Relaxed structures: P4/nmm BaHCl(001) on F-43m InP(110)

4 cells of BaHCl(001) on 3 of InP(110), with [110] along [001]; the film is strained by +1.0% and −4.7% in the plane and +2.5% along its normal. The learned potential PET-MAD placed the film on the substrate, for up to three pairs of terminations. DFT then relaxed up to 6 Å on each side of the interface, with the rest of the substrate held and the rest of the film rigid, and the same atoms of each slab alone.

The interface (24 Ba, 24 Cl, 24 H, 33 In and 33 P atoms), relaxed in r2SCAN+rVV10:
138
Lattice="0 5.886 0 -12.4861 0 0 0 0 57.6" pbc="T T F"
P -10.407 4.235 6.942
P -6.245 4.235 6.942
P -2.083 4.235 6.942
In -8.327 5.468 7.603
In -4.165 5.468 7.603
In -0.003 5.468 7.603
In -10.403 2.93 9.162
In -6.24 2.93 9.162
In -2.079 2.93 9.162
P -12.484 1.466 9.262
P -8.322 1.466 9.262
P -4.16 1.466 9.262
P -10.404 4.383 11.296
P -6.242 4.383 11.296
P -2.08 4.383 11.296
In -12.484 5.865 11.356
In -8.322 5.865 11.356
In -4.16 5.865 11.356
P -8.324 1.472 13.402
P -4.162 1.472 13.402
P 0 1.472 13.402
In -10.405 2.943 13.402
In -6.243 2.943 13.402
In -2.081 2.943 13.402
In -8.324 0 15.483
In -4.162 0 15.483
In 0 0 15.483
P -10.405 4.415 15.483
P -6.243 4.415 15.483
P -2.081 4.415 15.483
P -8.324 1.472 17.564
P -4.162 1.472 17.564
P 0 1.472 17.564
In -10.405 2.943 17.564
In -6.243 2.943 17.564
In -2.081 2.943 17.564
In -8.324 0 19.645
In -4.162 0 19.645
In 0 0 19.645
P -10.405 4.415 19.645
P -6.243 4.415 19.645
P -2.081 4.415 19.645
P -8.324 1.472 21.726
P -4.162 1.472 21.726
P 0 1.472 21.726
In -10.405 2.943 21.726
In -6.243 2.943 21.726
In -2.081 2.943 21.726
P -10.406 4.4 23.809
P -6.244 4.374 23.838
P -2.081 4.397 23.812
In -8.321 5.864 23.778
In -4.166 5.861 23.776
In -0.001 5.883 23.8
P -4.144 1.444 25.875
P -12.485 1.516 25.865
P -8.344 1.454 25.873
In -6.242 2.88 25.949
In -10.409 2.979 25.949
In -2.078 2.969 25.948
In -4.176 5.437 27.541
In -8.305 5.454 27.546
In -0.003 5.644 27.669
P -10.436 4.271 28.136
P -2.045 4.257 28.139
P -6.245 4.158 28.161
Cl -0.063 0.635 30.365
Cl -6.373 0.606 30.762
Cl -3.316 3.455 31.107
Cl -9.395 3.454 31.157
Ba -0.109 3.514 31.711
Ba -9.441 0.534 31.927
Ba -3.266 0.535 31.912
Ba -6.351 3.506 31.865
H -11.122 1.99 33.314
H -1.592 1.989 33.303
H -11.116 4.984 33.32
H -1.598 4.986 33.31
H -7.884 1.981 33.422
H -4.81 1.981 33.412
H -7.885 4.99 33.42
H -4.808 4.991 33.411
Ba -9.489 3.482 34.837
Ba -3.214 3.483 34.841
Ba -0.111 0.546 34.93
Ba -6.35 0.545 34.95
Cl -9.473 0.543 35.929
Cl -3.23 0.543 35.929
Cl -6.352 3.486 35.929
Cl -0.108 3.486 35.929
Cl -6.35 0.543 38.115
Cl -0.107 0.543 38.115
Cl -9.472 3.486 38.115
Cl -3.228 3.486 38.115
Ba -9.474 0.542 39.169
Ba -3.231 0.542 39.169
Ba -6.353 3.486 39.169
Ba -0.11 3.486 39.169
H -11.035 2.015 40.703
H -7.913 2.016 40.703
H -4.792 2.015 40.703
H -1.67 2.016 40.703
H -11.034 4.959 40.703
H -7.913 4.958 40.703
H -4.792 4.959 40.703
H -1.67 4.958 40.703
Ba -6.353 0.544 42.239
Ba -0.109 0.544 42.239
Ba -9.474 3.487 42.239
Ba -3.231 3.487 42.239
Cl -9.473 0.543 43.293
Cl -3.23 0.543 43.293
Cl -6.352 3.486 43.293
Cl -0.108 3.486 43.293
Cl -6.35 0.543 45.479
Cl -0.107 0.543 45.479
Cl -9.472 3.486 45.479
Cl -3.228 3.486 45.479
Ba -9.48 0.544 46.529
Ba -3.237 0.544 46.529
Ba -6.359 3.487 46.529
Ba -0.116 3.487 46.529
H -11.039 2.012 48.062
H -7.919 2.014 48.062
H -4.796 2.012 48.062
H -1.676 2.014 48.062
H -11.04 4.957 48.062
H -7.917 4.955 48.062
H -4.797 4.957 48.062
H -1.674 4.955 48.062
Ba -6.355 0.544 49.598
Ba -0.112 0.544 49.598
Ba -9.477 3.487 49.598
Ba -3.234 3.487 49.598
Cl -9.475 0.544 50.708
Cl -3.232 0.544 50.708
Cl -6.354 3.487 50.708
Cl -0.111 3.487 50.708

The strained slab of P4/nmm BaHCl(001) alone (24 Ba, 24 Cl and 24 H atoms), relaxed in r2SCAN+rVV10:
72
Lattice="0 5.886 0 -12.4861 0 0 0 0 33.6" pbc="T T F"
Cl -6.344 0.529 6.794
Cl -0.101 0.529 6.794
Cl -9.466 3.472 6.794
Cl -3.223 3.472 6.794
Ba -9.468 0.529 7.902
Ba -3.225 0.529 7.902
Ba -6.346 3.472 7.902
Ba -0.103 3.472 7.902
H -11.031 1.998 9.44
H -7.907 1.995 9.44
H -4.788 1.998 9.44
H -1.664 1.995 9.44
H -11.029 4.938 9.44
H -7.909 4.941 9.44
H -4.786 4.938 9.44
H -1.666 4.941 9.44
Ba -6.346 0.527 10.974
Ba -0.103 0.527 10.974
Ba -9.468 3.47 10.974
Ba -3.225 3.47 10.974
Cl -9.467 0.525 12.027
Cl -3.224 0.525 12.027
Cl -6.345 3.468 12.027
Cl -0.102 3.468 12.027
Cl -6.344 0.525 14.213
Cl -0.101 0.525 14.213
Cl -9.465 3.468 14.213
Cl -3.222 3.468 14.213
Ba -9.468 0.525 15.266
Ba -3.225 0.525 15.266
Ba -6.346 3.468 15.266
Ba -0.103 3.468 15.266
H -11.028 1.998 16.801
H -7.907 1.998 16.801
H -4.785 1.998 16.801
H -1.664 1.998 16.801
H -11.028 4.941 16.801
H -7.907 4.941 16.801
H -4.785 4.941 16.801
H -1.664 4.941 16.801
Ba -6.346 0.526 18.336
Ba -0.103 0.526 18.336
Ba -9.468 3.47 18.336
Ba -3.225 3.47 18.336
Cl -9.467 0.525 19.39
Cl -3.224 0.525 19.39
Cl -6.345 3.468 19.39
Cl -0.102 3.468 19.39
Cl -6.344 0.525 21.576
Cl -0.101 0.525 21.576
Cl -9.465 3.468 21.576
Cl -3.222 3.468 21.576
Ba -9.474 0.526 22.626
Ba -3.231 0.526 22.626
Ba -6.353 3.47 22.626
Ba -0.109 3.47 22.626
H -11.033 1.994 24.159
H -7.912 1.996 24.159
H -4.79 1.994 24.159
H -1.669 1.996 24.159
H -11.034 4.939 24.159
H -7.911 4.937 24.159
H -4.791 4.939 24.159
H -1.668 4.937 24.159
Ba -6.349 0.526 25.695
Ba -0.106 0.526 25.695
Ba -9.47 3.469 25.695
Ba -3.227 3.469 25.695
Cl -9.469 0.526 26.806
Cl -3.226 0.526 26.806
Cl -6.347 3.469 26.806
Cl -0.104 3.469 26.806
